Relaxed structures from a DFT study of RuCp2 adsorbed on bare α-quartz SiO2(0001), closed by siloxane bridges

They can include metastable forms and reference structures, such as a clean host or a free molecule. Learned potentials proposed many of the starting structures, and made any amorphous part.

A slab (C10H24O77RuSi35), relaxed in r2SCAN+rVV10 with the first 56 atoms held:
147
Lattice="12.8783 0 0 -6.4392 11.153 0 0 0 29" pbc="T T F"
O 4.898 0.035 5
H 0.004 0.703 5.009
O 0.299 1.628 5
H 8.283 2.296 5.009
O 8.578 3.221 5
H 3.683 3.89 5.009
O 3.978 4.815 5
H -0.916 5.483 5.009
O -0.621 6.408 5
H 7.363 7.076 5.009
O 7.658 8.001 5
H 2.764 8.669 5.009
O 3.058 9.595 5
H -1.836 10.263 5.009
H 6.634 0.006 5.192
H 2.035 1.599 5.192
H 10.314 3.192 5.192
H 5.714 4.786 5.192
H 1.115 6.379 5.192
H -3.485 7.972 5.192
H 4.794 9.565 5.192
O 7.541 0.274 5.441
O 2.942 1.867 5.441
O -1.658 3.46 5.441
O 6.621 5.053 5.441
O 2.022 6.647 5.441
O -2.578 8.24 5.441
O 5.701 9.833 5.441
Si 4.106 0.968 6.098
Si -0.493 2.562 6.098
Si 7.786 4.155 6.098
Si 3.187 5.748 6.098
Si -1.413 7.341 6.098
Si 6.866 8.935 6.098
Si 2.267 10.528 6.098
O 9.677 0.513 6.697
O 5.077 2.107 6.697
O 0.478 3.7 6.697
O 8.757 5.293 6.697
O 4.157 6.887 6.697
O -0.442 8.48 6.697
O -5.042 10.073 6.697
O -0.869 1.538 7.291
O 7.41 3.131 7.291
O 2.81 4.724 7.291
O -1.789 6.317 7.291
O 6.49 7.911 7.291
O 1.891 9.504 7.291
O -2.709 11.097 7.291
Si 10.744 0.739 7.89
Si 6.144 2.333 7.89
Si 1.545 3.926 7.89
Si -3.054 5.519 7.89
Si 5.224 7.113 7.89
Si 0.625 8.706 7.89
Si -3.974 10.299 7.89
O 6.537 0.877 8.452
O 1.944 2.475 8.461
O 10.231 4.068 8.456
O 5.621 5.661 8.46
O 1.025 7.255 8.46
O -3.576 8.848 8.461
O 4.712 10.441 8.456
O 10.154 1.575 9.134
O 5.557 3.168 9.136
O 0.952 4.762 9.132
O -3.644 6.354 9.134
O 4.636 7.949 9.134
O 0.026 9.538 9.131
O -4.564 11.136 9.134
Si 1.861 1.481 9.722
Si 10.145 3.076 9.717
Si 5.541 4.668 9.722
Si 0.94 6.26 9.72
Si -3.658 7.853 9.722
Si 4.628 9.45 9.717
Si 0.013 11.039 9.713
O 7.697 0.242 10.677
O 0.549 1.582 10.674
O 3.103 1.838 10.694
O 8.829 3.193 10.661
O -1.492 3.426 10.693
O 4.23 4.769 10.674
O 6.783 5.027 10.694
O -0.371 6.365 10.672
O 2.186 6.611 10.69
O 7.909 7.955 10.674
O -2.415 8.209 10.694
O 3.313 9.559 10.661
O 5.869 9.802 10.692
O -1.299 11.143 10.666
Si 7.829 0.315 12.292
Si 0.505 1.432 12.299
Si 3.229 1.912 12.31
Si 8.787 3.027 12.285
Si -1.369 3.505 12.309
Si 4.187 4.619 12.3
Si 6.911 5.095 12.309
Si -0.411 6.213 12.298
Si 2.313 6.691 12.304
Si 7.865 7.803 12.299
Si -2.288 8.284 12.309
Si 3.266 9.401 12.284
Si 5.99 9.877 12.308
Si -1.335 10.995 12.291
O 8.869 1.47 12.675
O 4.261 3.067 12.716
O -0.337 4.661 12.711
O 7.942 6.252 12.715
O 3.349 7.848 12.697
O -1.257 9.444 12.712
O -5.86 11.034 12.717
O 1.911 10.046 12.831
O 3.759 0.496 12.859
O 6.378 0.602 12.925
O -0.842 2.087 12.86
O 1.775 2.19 12.94
O 7.438 3.674 12.851
O 10.054 3.783 12.934
O 2.841 5.277 12.86
O 5.458 5.374 12.942
O -1.757 6.87 12.861
O 0.86 6.975 12.934
O 6.518 8.46 12.859
O -3.743 8.563 12.939
O 4.534 10.159 12.934
H 10.147 0.936 14.866
H 0.391 9.264 14.85
H 7.565 1.757 15.06
H 2.954 8.48 15.21
C 9.596 1.11 15.778
C 0.892 9.149 15.798
C 8.236 1.539 15.877
C 2.247 8.735 15.985
Ru 1.997 10.733 16.82
C 10.103 0.953 17.104
C 0.319 9.367 17.088
C 7.905 1.646 17.262
H -0.693 9.684 17.286
H 11.103 0.642 17.366
C 2.511 8.696 17.388
H 6.952 1.953 17.663
H 3.445 8.417 17.849
C 9.06 1.285 18.021
C 1.319 9.087 18.07
H 9.132 1.268 19.097
H 1.194 9.157 19.14

A slab (C10H24O77RuSi35), relaxed in r2SCAN+rVV10 with the first 56 atoms held:
147
Lattice="12.8783 0 0 -6.4392 11.153 0 0 0 29" pbc="T T F"
O 4.898 0.035 5
H 0.004 0.703 5.009
O 0.299 1.628 5
H 8.283 2.296 5.009
O 8.578 3.221 5
H 3.683 3.89 5.009
O 3.978 4.815 5
H -0.916 5.483 5.009
O -0.621 6.408 5
H 7.363 7.076 5.009
O 7.658 8.001 5
H 2.764 8.669 5.009
O 3.058 9.595 5
H -1.836 10.263 5.009
H 6.634 0.006 5.192
H 2.035 1.599 5.192
H 10.314 3.192 5.192
H 5.714 4.786 5.192
H 1.115 6.379 5.192
H -3.485 7.972 5.192
H 4.794 9.565 5.192
O 7.541 0.274 5.441
O 2.942 1.867 5.441
O -1.658 3.46 5.441
O 6.621 5.053 5.441
O 2.022 6.647 5.441
O -2.578 8.24 5.441
O 5.701 9.833 5.441
Si 4.106 0.968 6.098
Si -0.493 2.562 6.098
Si 7.786 4.155 6.098
Si 3.187 5.748 6.098
Si -1.413 7.341 6.098
Si 6.866 8.935 6.098
Si 2.267 10.528 6.098
O 9.677 0.513 6.697
O 5.077 2.107 6.697
O 0.478 3.7 6.697
O 8.757 5.293 6.697
O 4.157 6.887 6.697
O -0.442 8.48 6.697
O -5.042 10.073 6.697
O -0.869 1.538 7.291
O 7.41 3.131 7.291
O 2.81 4.724 7.291
O -1.789 6.317 7.291
O 6.49 7.911 7.291
O 1.891 9.504 7.291
O -2.709 11.097 7.291
Si 10.744 0.739 7.89
Si 6.144 2.333 7.89
Si 1.545 3.926 7.89
Si -3.054 5.519 7.89
Si 5.224 7.113 7.89
Si 0.625 8.706 7.89
Si -3.974 10.299 7.89
O 1.025 7.251 8.448
O 6.541 0.879 8.458
O 1.945 2.474 8.459
O 10.222 4.066 8.458
O 5.626 5.661 8.457
O -3.576 8.847 8.459
O 4.711 10.441 8.457
O 10.149 1.573 9.132
O 5.557 3.168 9.135
O 0.95 4.759 9.132
O -3.643 6.355 9.135
O 4.634 7.949 9.134
O 0.038 9.54 9.137
O -4.564 11.135 9.134
Si 1.862 1.481 9.72
Si 10.137 3.073 9.719
Si 5.544 4.669 9.718
Si 0.937 6.261 9.71
Si -3.658 7.855 9.721
Si 4.624 9.45 9.719
Si 0.022 11.041 9.72
O 7.703 0.247 10.691
O 0.551 1.586 10.672
O 3.107 1.835 10.691
O 8.825 3.18 10.669
O -1.497 3.422 10.689
O 4.23 4.772 10.665
O 6.784 5.026 10.692
O -0.38 6.373 10.653
O 2.18 6.614 10.679
O 7.908 7.957 10.672
O -2.417 8.215 10.693
O 3.309 9.562 10.664
O 5.865 9.802 10.693
O -1.29 11.143 10.672
Si 7.831 0.321 12.306
Si 0.507 1.434 12.298
Si 3.233 1.911 12.305
Si 8.786 3.029 12.295
Si -1.368 3.505 12.303
Si 4.184 4.62 12.289
Si 6.909 5.099 12.308
Si -0.416 6.217 12.278
Si 2.306 6.692 12.294
Si 7.864 7.806 12.298
Si -2.29 8.286 12.308
Si 3.267 9.402 12.288
Si 5.99 9.879 12.309
Si -1.332 10.992 12.297
O 8.862 1.477 12.71
O 4.262 3.07 12.71
O -0.332 4.665 12.689
O 7.939 6.255 12.714
O 3.343 7.847 12.687
O -1.258 9.441 12.715
O -5.857 11.036 12.712
O 2.833 5.273 12.839
O 3.76 0.495 12.858
O 6.378 0.597 12.938
O -0.838 2.093 12.859
O 1.779 2.193 12.937
O 7.438 3.683 12.857
O 10.057 3.79 12.933
O 5.452 5.38 12.936
O -1.762 6.866 12.852
O 0.851 6.981 12.916
O 6.517 8.461 12.86
O -3.743 8.564 12.94
O 1.918 10.054 12.853
O 4.534 10.157 12.936
H 1.441 4.254 14.728
H 4.13 6.853 14.956
H 2.05 8.583 15.164
H -0.534 5.991 15.363
C 1.135 4.532 15.723
C 3.661 7.184 15.869
C 2.574 8.107 15.979
C 0.09 5.448 16.056
C 1.693 4.04 16.942
Ru 1.974 6.202 16.857
H 2.498 3.327 17.028
C 4.046 6.798 17.189
H 4.842 6.115 17.442
C 2.293 8.293 17.368
C 0.003 5.522 17.48
H 1.529 8.934 17.779
C 0.994 4.651 18.028
H -0.692 6.125 18.043
C 3.202 7.484 18.116
H 1.179 4.482 19.078
H 3.246 7.408 19.191

A slab (C10H24O77RuSi35), relaxed in r2SCAN+rVV10 with the first 56 atoms held:
147
Lattice="12.8783 0 0 -6.4392 11.153 0 0 0 29" pbc="T T F"
O 4.898 0.035 5
H 0.004 0.703 5.009
O 0.299 1.628 5
H 8.283 2.296 5.009
O 8.578 3.221 5
H 3.683 3.89 5.009
O 3.978 4.815 5
H -0.916 5.483 5.009
O -0.621 6.408 5
H 7.363 7.076 5.009
O 7.658 8.001 5
H 2.764 8.669 5.009
O 3.058 9.595 5
H -1.836 10.263 5.009
H 6.634 0.006 5.192
H 2.035 1.599 5.192
H 10.314 3.192 5.192
H 5.714 4.786 5.192
H 1.115 6.379 5.192
H -3.485 7.972 5.192
H 4.794 9.565 5.192
O 7.541 0.274 5.441
O 2.942 1.867 5.441
O -1.658 3.46 5.441
O 6.621 5.053 5.441
O 2.022 6.647 5.441
O -2.578 8.24 5.441
O 5.701 9.833 5.441
Si 4.106 0.968 6.098
Si -0.493 2.562 6.098
Si 7.786 4.155 6.098
Si 3.187 5.748 6.098
Si -1.413 7.341 6.098
Si 6.866 8.935 6.098
Si 2.267 10.528 6.098
O 9.677 0.513 6.697
O 5.077 2.107 6.697
O 0.478 3.7 6.697
O 8.757 5.293 6.697
O 4.157 6.887 6.697
O -0.442 8.48 6.697
O -5.042 10.073 6.697
O -0.869 1.538 7.291
O 7.41 3.131 7.291
O 2.81 4.724 7.291
O -1.789 6.317 7.291
O 6.49 7.911 7.291
O 1.891 9.504 7.291
O -2.709 11.097 7.291
Si 10.744 0.739 7.89
Si 6.144 2.333 7.89
Si 1.545 3.926 7.89
Si -3.054 5.519 7.89
Si 5.224 7.113 7.89
Si 0.625 8.706 7.89
Si -3.974 10.299 7.89
O 6.541 0.88 8.457
O 1.946 2.473 8.454
O 10.219 4.063 8.451
O 5.623 5.66 8.457
O 1.03 7.253 8.451
O -3.582 8.842 8.45
O 4.705 10.44 8.456
O 10.148 1.571 9.133
O 5.554 3.168 9.134
O 0.958 4.76 9.135
O -3.64 6.352 9.137
O 4.632 7.947 9.134
O 0.036 9.54 9.135
O -4.561 11.133 9.136
Si 1.863 1.482 9.716
Si 10.134 3.073 9.713
Si 5.539 4.668 9.719
Si 0.946 6.262 9.713
Si -3.66 7.855 9.716
Si 4.62 9.448 9.717
Si 0.021 11.04 9.719
O 7.703 0.245 10.689
O 0.547 1.586 10.661
O 3.103 1.839 10.689
O 8.823 3.179 10.664
O -1.499 3.43 10.679
O 4.226 4.772 10.668
O 6.781 5.026 10.691
O -0.369 6.373 10.656
O 2.187 6.619 10.686
O 7.907 7.953 10.668
O -2.417 8.227 10.68
O 3.307 9.555 10.667
O 5.864 9.802 10.688
O -1.291 11.144 10.669
Si 7.828 0.321 12.304
Si 0.503 1.432 12.285
Si 3.227 1.912 12.305
Si 8.783 3.029 12.289
Si -1.371 3.506 12.293
Si 4.183 4.62 12.293
Si 6.907 5.1 12.306
Si -0.414 6.211 12.28
Si 2.308 6.696 12.3
Si 7.865 7.805 12.294
Si -2.291 8.288 12.295
Si 3.265 9.403 12.292
Si 5.991 9.877 12.303
Si -1.336 10.992 12.294
O 8.86 1.478 12.706
O 4.256 3.07 12.71
O -0.33 4.657 12.683
O 7.941 6.254 12.711
O 3.339 7.852 12.708
O -1.257 9.439 12.709
O -5.857 11.035 12.703
O -0.85 2.084 12.838
O -1.77 6.861 12.822
O 3.755 0.495 12.853
O 6.374 0.599 12.934
O 1.77 2.195 12.928
O 7.437 3.683 12.854
O 10.055 3.791 12.925
O 2.836 5.279 12.852
O 5.453 5.378 12.935
O 0.851 6.973 12.927
O 6.517 8.46 12.852
O -3.743 8.565 12.93
O 1.919 10.058 12.855
O 4.537 10.159 12.932
H 1.37 4.497 14.801
H -2.754 5.659 14.918
H -0.809 7.521 15.223
H -0.544 2.649 15.261
C 1.019 4.176 15.768
C -2.345 6.007 15.853
C 0.006 3.197 16.009
C -1.319 6.991 16.013
Ru -0.63 5.102 16.864
C 1.493 4.638 17.034
H 2.261 5.38 17.189
C -2.739 5.571 17.155
C -0.145 3.055 17.422
H 9.383 4.832 17.372
C -1.082 7.161 17.411
H -0.828 2.386 17.923
H -0.369 7.838 17.854
C 0.774 3.945 18.056
C -1.96 6.283 18.117
H 0.905 4.07 19.12
H -2.026 6.176 19.189

A slab (C10H24O77RuSi35), relaxed in r2SCAN+rVV10 with the first 56 atoms held:
147
Lattice="12.8783 0 0 -6.4392 11.153 0 0 0 29" pbc="T T F"
O 4.898 0.035 5
H 0.004 0.703 5.009
O 0.299 1.628 5
H 8.283 2.296 5.009
O 8.578 3.221 5
H 3.683 3.89 5.009
O 3.978 4.815 5
H -0.916 5.483 5.009
O -0.621 6.408 5
H 7.363 7.076 5.009
O 7.658 8.001 5
H 2.764 8.669 5.009
O 3.058 9.595 5
H -1.836 10.263 5.009
H 6.634 0.006 5.192
H 2.035 1.599 5.192
H 10.314 3.192 5.192
H 5.714 4.786 5.192
H 1.115 6.379 5.192
H -3.485 7.972 5.192
H 4.794 9.565 5.192
O 7.541 0.274 5.441
O 2.942 1.867 5.441
O -1.658 3.46 5.441
O 6.621 5.053 5.441
O 2.022 6.647 5.441
O -2.578 8.24 5.441
O 5.701 9.833 5.441
Si 4.106 0.968 6.098
Si -0.493 2.562 6.098
Si 7.786 4.155 6.098
Si 3.187 5.748 6.098
Si -1.413 7.341 6.098
Si 6.866 8.935 6.098
Si 2.267 10.528 6.098
O 9.677 0.513 6.697
O 5.077 2.107 6.697
O 0.478 3.7 6.697
O 8.757 5.293 6.697
O 4.157 6.887 6.697
O -0.442 8.48 6.697
O -5.042 10.073 6.697
O -0.869 1.538 7.291
O 7.41 3.131 7.291
O 2.81 4.724 7.291
O -1.789 6.317 7.291
O 6.49 7.911 7.291
O 1.891 9.504 7.291
O -2.709 11.097 7.291
Si 10.744 0.739 7.89
Si 6.144 2.333 7.89
Si 1.545 3.926 7.89
Si -3.054 5.519 7.89
Si 5.224 7.113 7.89
Si 0.625 8.706 7.89
Si -3.974 10.299 7.89
O 1.94 2.469 8.446
O 5.63 5.659 8.448
O 6.546 0.879 8.451
O 10.222 4.065 8.454
O 1.021 7.251 8.455
O -3.574 8.845 8.454
O 4.702 10.437 8.454
O 10.157 1.573 9.136
O 5.556 3.167 9.136
O 0.96 4.759 9.138
O -3.643 6.353 9.135
O 4.636 7.945 9.137
O 0.038 9.54 9.136
O -4.568 11.13 9.134
Si 1.855 1.481 9.711
Si 10.14 3.075 9.718
Si 5.543 4.671 9.713
Si 0.941 6.261 9.719
Si -3.658 7.854 9.716
Si 4.621 9.447 9.717
Si 0.025 11.042 9.714
O 7.707 0.247 10.684
O 0.541 1.589 10.657
O 3.099 1.841 10.676
O 8.827 3.179 10.666
O -1.496 3.436 10.688
O 4.225 4.79 10.654
O 6.783 5.026 10.687
O -0.371 6.364 10.668
O 2.183 6.624 10.689
O 7.908 7.96 10.665
O -2.414 8.211 10.686
O 3.308 9.551 10.666
O 5.864 9.806 10.686
O -1.29 11.148 10.659
Si 7.831 0.321 12.299
Si 0.502 1.439 12.282
Si 3.228 1.919 12.29
Si 8.781 3.029 12.292
Si -1.373 3.509 12.303
Si 4.184 4.629 12.277
Si 6.908 5.102 12.303
Si -0.416 6.215 12.294
Si 2.309 6.695 12.304
Si 7.864 7.809 12.29
Si -2.29 8.288 12.3
Si 3.266 9.402 12.291
Si 5.991 9.883 12.301
Si -1.336 10.995 12.282
O 8.858 1.478 12.707
O 4.268 3.074 12.674
O -0.342 4.664 12.712
O 7.941 6.258 12.706
O 3.341 7.851 12.71
O -1.258 9.445 12.702
O -5.854 11.041 12.698
O 3.753 0.498 12.832
O 7.432 3.683 12.85
O 2.838 5.276 12.85
O 1.917 10.057 12.849
O 6.373 0.602 12.923
O -0.842 2.092 12.851
O 1.774 2.204 12.915
O 10.051 3.789 12.931
O 5.451 5.386 12.926
O -1.763 6.872 12.853
O 0.855 6.972 12.935
O 6.518 8.466 12.85
O -3.744 8.572 12.929
O 4.536 10.163 12.929
H 5.494 2.164 14.676
H 2.304 0.164 14.827
H 4.137 4.358 15.489
H 1.023 2.434 15.559
C 5.302 2.45 15.696
C 2.171 0.528 15.833
C 4.593 3.615 16.126
C 1.488 1.722 16.223
H 6.312 0.832 16.867
C 5.744 1.75 16.859
Ru 3.564 1.847 16.884
C -3.805 11.031 17.017
H -3.258 10.101 17.054
C 1.528 1.806 17.648
C 4.603 3.635 17.555
C 5.315 2.482 18.008
C 2.236 0.667 18.139
H 1.096 2.591 18.25
H 4.156 4.391 18.181
H 5.498 2.214 19.036
H 2.434 0.442 19.176
